Relaxed structures: P-3m1 TiS2(0001) on Fm-3m PbS(100)

5 cells of TiS2(0001) on 3 of PbS(100), with [1-100] along [001]; the film is strained by +4.5% and +0.6% in the plane and −1.7% along its normal. The learned potential PET-MAD placed the film on the substrate, for up to three pairs of terminations. DFT then relaxed up to 6 Å on each side of the interface, with the rest of the substrate held and the rest of the film rigid, and the same atoms of each slab alone.

The interface (24 Pb, 64 S and 20 Ti atoms), relaxed in r2SCAN+rVV10:
108
Lattice="4.2033 4.2033 0 -8.4066 4.2033 0 0 0 57.6" pbc="T T F"
S 0.006 0.008 7.138
Pb -2.097 2.104 7.092
S -4.197 4.211 7.138
S 0.006 4.211 7.138
Pb -6.3 6.307 7.092
Pb -2.097 6.307 7.092
S -2.096 2.099 9.869
Pb -4.201 4.201 9.913
Pb 0.003 4.201 9.913
S -6.3 6.302 9.869
S -2.097 6.302 9.869
Pb -4.201 8.404 9.913
S 0 0 13.022
Pb -2.102 2.102 13.022
Pb 2.102 2.102 13.022
S -4.203 4.203 13.022
S 0 4.203 13.022
Pb -2.102 6.305 13.022
Pb 0 0 15.994
S -2.102 2.102 15.994
S 2.102 2.102 15.994
Pb -4.203 4.203 15.994
Pb 0 4.203 15.994
S -2.102 6.305 15.994
S 0 0 18.966
Pb -2.102 2.102 18.966
Pb 2.102 2.102 18.966
S -4.203 4.203 18.966
S 0 4.203 18.966
Pb -2.102 6.305 18.966
Pb 0 0 21.939
S -2.102 2.102 21.939
S 2.102 2.102 21.939
Pb -4.203 4.203 21.939
Pb 0 4.203 21.939
S -2.102 6.305 21.939
Pb -2.108 2.093 25.013
S -0.012 4.186 25.022
S 4.193 4.193 25.011
Pb -6.31 6.295 25.012
Pb -2.106 6.296 25.013
S -4.221 4.181 25.054
S -2.131 2.063 27.743
S 2.064 2.08 27.746
S -2.143 6.272 27.735
Pb -8.386 4.208 27.91
Pb -4.154 4.235 27.944
Pb 0.034 4.211 27.921
S 0.572 1.191 30.884
S -5.297 2.882 30.89
S -1.949 3.729 30.876
S 1.415 4.552 30.879
S -4.458 6.233 30.874
Ti -3.359 2.315 32.273
Ti 0.003 3.15 32.278
Ti 3.37 3.983 32.283
Ti -5.87 4.826 32.272
Ti -2.515 5.669 32.283
S -1.41 1.734 33.627
S 1.953 2.573 33.628
S -3.924 4.262 33.639
S -0.562 5.098 33.634
S -3.088 7.621 33.633
S 0.531 1.148 36.547
S -5.353 2.829 36.547
S -1.991 3.67 36.547
S 1.372 4.511 36.547
S -4.513 6.192 36.547
Ti -3.401 2.261 37.918
Ti -0.038 3.101 37.918
Ti 3.324 3.942 37.918
Ti -5.923 4.783 37.918
Ti -2.56 5.623 37.918
S -1.45 1.691 39.287
S 1.912 2.532 39.287
S -3.972 4.213 39.287
S -0.61 5.054 39.287
S -3.131 7.576 39.287
S 0.531 1.148 42.176
S -5.353 2.829 42.176
S -1.991 3.67 42.176
S 1.372 4.511 42.176
S -4.513 6.192 42.176
Ti -3.401 2.261 43.548
Ti -0.038 3.101 43.548
Ti 3.324 3.942 43.548
Ti -5.923 4.783 43.548
Ti -2.56 5.623 43.548
S -1.45 1.691 44.917
S 1.912 2.532 44.917
S -3.972 4.213 44.917
S -0.61 5.054 44.917
S -3.131 7.576 44.917
S 0.487 1.109 47.801
S -5.398 2.791 47.801
S -2.035 3.631 47.801
S 1.328 4.472 47.801
S -4.557 6.154 47.801
Ti -3.447 2.214 49.166
Ti -0.085 3.055 49.166
Ti 3.278 3.895 49.166
Ti -5.969 4.736 49.166
Ti -2.607 5.577 49.166
S -1.495 1.652 50.534
S 1.868 2.493 50.534
S -4.017 4.174 50.534
S -0.654 5.015 50.534
S -3.176 7.537 50.534

The strained slab of P-3m1 TiS2(0001) alone (40 S and 20 Ti atoms), relaxed in r2SCAN+rVV10:
60
Lattice="4.2033 4.2033 0 -8.4066 4.2033 0 0 0 33.6" pbc="T T F"
S 0.568 1.18 6.993
S -5.315 2.862 6.994
S -1.954 3.7 6.993
S 1.409 4.544 6.994
S -4.475 6.226 6.993
Ti -3.357 2.273 8.371
Ti 0.008 3.117 8.362
Ti 3.367 3.953 8.365
Ti -5.884 4.789 8.359
Ti -2.522 5.633 8.36
S -1.41 1.725 9.733
S 1.952 2.564 9.731
S -3.934 4.247 9.732
S -0.572 5.086 9.733
S -3.093 7.609 9.732
S 0.533 1.14 12.62
S -5.352 2.821 12.62
S -1.989 3.662 12.62
S 1.374 4.503 12.62
S -4.511 6.184 12.62
Ti -3.399 2.253 13.991
Ti -0.037 3.093 13.991
Ti 3.326 3.934 13.991
Ti -5.921 4.775 13.991
Ti -2.559 5.615 13.991
S -1.449 1.683 15.36
S 1.914 2.524 15.36
S -3.971 4.205 15.36
S -0.608 5.046 15.36
S -3.13 7.568 15.36
S 0.533 1.14 18.249
S -5.352 2.821 18.249
S -1.989 3.662 18.249
S 1.374 4.503 18.249
S -4.511 6.184 18.249
Ti -3.399 2.253 19.62
Ti -0.037 3.093 19.62
Ti 3.326 3.934 19.62
Ti -5.921 4.775 19.62
Ti -2.559 5.615 19.62
S -1.449 1.683 20.99
S 1.914 2.524 20.99
S -3.971 4.205 20.99
S -0.608 5.046 20.99
S -3.13 7.568 20.99
S 0.489 1.102 23.873
S -5.396 2.783 23.873
S -2.033 3.624 23.873
S 1.329 4.464 23.873
S -4.555 6.146 23.873
Ti -3.446 2.206 25.239
Ti -0.083 3.047 25.239
Ti 3.28 3.887 25.239
Ti -5.968 4.728 25.239
Ti -2.605 5.569 25.239
S -1.493 1.644 26.607
S 1.869 2.485 26.607
S -4.015 4.166 26.607
S -0.653 5.007 26.607
S -3.175 7.529 26.607
